Relaxed structures: GaSb/In0.75Al0.0625Ga0.1875P0.4375Sb0.5625 on GaSb(001)

Each layer is strained to the substrate's lattice, and an alloy is one quasirandom cell.

Bulk In0.75Al0.0625Ga0.1875P0.4375Sb0.5625, strained in its (001) plane (1 Al, 3 Ga, 12 In, 7 P and 9 Sb atoms), relaxed in r2SCAN+rVV10:
32
Lattice="8.6394 0 0 0 8.6394 0 0 0 12.2919" pbc="T T T"
In 4.295 0.206 0.517
Ga 4.44 4.195 0.691
In 0.029 0.027 0.768
Ga 8.436 4.28 0.88
Sb 2.19 4.288 2.159
P 6.376 4.259 2.152
Sb 6.398 0.01 2.331
Sb 2.252 0.013 2.387
In 6.355 2.333 3.843
In 6.352 6.262 3.81
In 2.305 2.231 4.014
In 2.321 6.391 3.982
P 4.386 2.209 5.458
Sb 8.599 2.294 5.489
Sb 8.617 6.326 5.529
P 4.385 6.408 5.466
In 4.424 8.637 6.808
In 4.338 4.297 6.948
In 8.503 0.026 7.058
Ga 0.014 4.263 7.18
P 6.542 4.3 8.345
P 2.134 4.191 8.408
P 6.388 0.039 8.456
Sb 2.221 0.109 8.569
In 6.468 6.453 9.735
In 6.373 2.221 9.868
In 2.146 6.264 9.897
Al 2.314 2.402 9.998
P 4.28 2.371 11.401
Sb 0.056 2.293 11.459
Sb 4.365 6.368 11.51
Sb 8.569 6.35 11.553

A superlattice of the two layers (1 Al, 29 Ga, 18 In, 10 P and 38 Sb atoms), relaxed in r2SCAN:
96
Lattice="8.6394 0 0 0 8.6394 0 0 0 36.7733" pbc="T T T"
Ga 4.356 8.63 0.687
Ga 4.332 4.324 0.754
Ga 8.598 8.615 0.851
Ga 8.628 4.345 0.956
Sb 2.207 4.331 2.348
Sb 2.194 8.626 2.265
Sb 6.436 8.626 2.339
Sb 6.43 4.328 2.376
Ga 2.189 2.14 3.823
Ga 2.193 6.499 3.847
Ga 6.449 2.151 3.858
Ga 6.443 6.483 3.88
Sb 0.007 2.152 5.341
Sb 4.311 2.151 5.397
Sb 0.006 6.485 5.351
Sb 4.31 6.487 5.418
Ga 0.003 0.001 6.881
Ga 4.317 0.005 6.923
Ga 0.003 4.316 6.88
Ga 4.315 4.314 6.916
Sb 2.151 0.002 8.42
Sb 6.488 0.002 8.416
Sb 2.152 4.318 8.43
Sb 6.487 4.317 8.43
Ga 2.156 2.152 9.946
Ga 2.159 6.488 9.943
Ga 6.484 6.492 9.949
Ga 6.485 2.147 9.952
Sb 0.007 2.139 11.472
Sb 4.316 2.141 11.472
Sb 0.007 6.499 11.47
Sb 4.316 6.495 11.473
Ga 0.001 4.319 12.946
Ga 0.02 0 13.032
Ga 4.303 -0.001 13.04
Ga 4.322 4.317 12.968
Sb 6.489 0 14.536
Sb 2.152 4.315 14.468
Sb 6.493 4.315 14.463
Sb 2.153 0 14.614
Ga 6.497 2.188 16.021
Ga 6.499 6.446 16.01
Ga 2.15 2.232 16.082
Ga 2.149 6.403 16.071
Sb 4.354 2.267 17.546
Sb 4.353 6.369 17.523
Sb 8.611 2.266 17.598
Sb 8.612 6.367 17.585
In 4.331 8.628 19.114
Ga 4.463 4.331 19.185
In 0.009 8.63 19.189
Ga 8.471 4.323 19.263
Sb 2.192 4.327 20.602
P 6.426 4.338 20.595
Sb 2.202 8.616 20.86
Sb 6.459 8.612 20.86
In 6.367 2.37 22.259
In 6.398 6.255 22.347
In 2.311 2.238 22.43
In 2.291 6.382 22.481
P 4.392 2.217 23.881
Sb 8.608 2.313 23.922
P 4.38 6.405 23.933
Sb 8.631 6.323 24.063
In 4.422 0.009 25.257
In 4.337 4.288 25.405
In 8.508 0.058 25.519
Ga 0.019 4.246 25.66
P 6.541 4.291 26.805
P 6.387 0.044 26.905
P 2.136 4.182 26.872
Sb 2.224 0.116 27.03
In 6.473 6.453 28.186
In 6.37 2.217 28.325
In 2.139 6.261 28.354
Al 2.308 2.403 28.459
P 4.275 2.382 29.84
Sb 0.05 2.29 29.919
Sb 8.563 6.35 30.018
Sb 4.365 6.357 29.955
In 4.274 0.213 31.211
Ga 4.438 4.187 31.441
In 0.025 0.028 31.529
Ga 8.417 4.273 31.637
P 6.358 4.242 32.925
Sb 2.184 4.277 32.899
Sb 6.356 0.032 33.03
Sb 2.272 0.027 33.11
In 6.288 6.302 34.51
In 6.32 2.298 34.622
In 2.353 6.398 34.685
In 2.317 2.228 34.763
Sb 8.599 6.432 36.134
Sb 8.603 2.206 36.233
P 4.371 6.42 36.236
P 4.359 2.208 36.277
